Relaxed structures: Fm-3m TaC(100) on Cmcm TaB(010)

1 cell of TaC(100) on 1 of TaB(010), with [01-1] along [001]; the film is strained by +3.9% and +0.0% in the plane and −0.4% along its normal. The learned potential PET-MAD placed the film on the substrate, for up to three pairs of terminations. DFT then relaxed up to 6 Å on each side of the interface, with the rest of the substrate held and the rest of the film rigid, and the same atoms of each slab alone.

The interface (6 B, 6 C and 12 Ta atoms), relaxed in r2SCAN+rVV10:
24
Lattice="3.1503 0 0 0 3.2729 0 0 0 38.4" pbc="T T F"
Ta 0.785 3.272 7.062
B 2.361 1.633 7.819
B 0.786 1.635 8.797
Ta 2.364 3.271 9.556
Ta 0.788 1.637 11.362
B 2.363 0 12.091
B 0.788 0 13.136
Ta 2.363 1.637 13.873
Ta 0.788 0.001 15.685
B 2.363 1.637 16.431
B 0.788 1.637 17.479
Ta 2.363 0.001 18.216
C 2.363 0.001 20.311
Ta 0.788 1.638 20.289
Ta 2.363 0.002 22.443
C 0.788 1.638 22.476
C 2.363 0.002 24.68
Ta 0.788 1.638 24.712
Ta 2.363 0.002 26.885
C 0.788 1.639 26.885
Ta 0.789 1.637 29.049
C 2.365 0.002 29.121
Ta 2.368 0.004 31.168
C 0.793 1.638 31.377

The strained slab of Fm-3m TaC(100) alone (6 C and 6 Ta atoms), relaxed in r2SCAN+rVV10:
12
Lattice="3.1503 0 0 0 3.2729 0 0 0 25.6" pbc="T T F"
C 2.359 0.002 7.225
Ta 0.783 1.638 7.417
Ta 2.359 0.002 9.535
C 0.784 1.638 9.47
C 2.36 0.005 11.712
Ta 0.785 1.642 11.666
Ta 2.359 0.002 13.903
C 0.784 1.639 13.903
C 2.361 0.002 16.139
Ta 0.785 1.637 16.067
Ta 2.364 0.004 18.186
C 0.788 1.638 18.395

The interface (6 B, 6 C and 12 Ta atoms), relaxed in r2SCAN+rVV10:
24
Lattice="3.1503 0 0 0 3.2729 0 0 0 38.4" pbc="T T F"
B 0.791 3.272 6.914
Ta 2.366 1.635 7.29
Ta 0.788 3.272 9.194
B 2.363 1.635 9.872
B 0.787 1.636 10.954
Ta 2.363 0 11.673
Ta 0.788 1.636 13.477
B 2.363 0 14.227
B 0.788 0 15.269
Ta 2.363 1.636 16.004
Ta 0.789 0 18.248
B 2.364 1.637 18.19
C 0.789 0 20.406
Ta 2.364 1.637 20.421
C 2.365 1.635 22.633
Ta 0.79 3.272 22.602
Ta 2.361 1.633 24.847
C 0.785 3.27 24.813
Ta 0.793 0.001 27.023
C 2.368 1.637 27.023
Ta 2.369 1.635 29.186
C 0.794 0 29.258
Ta 0.797 0.003 31.306
C 2.372 1.637 31.515
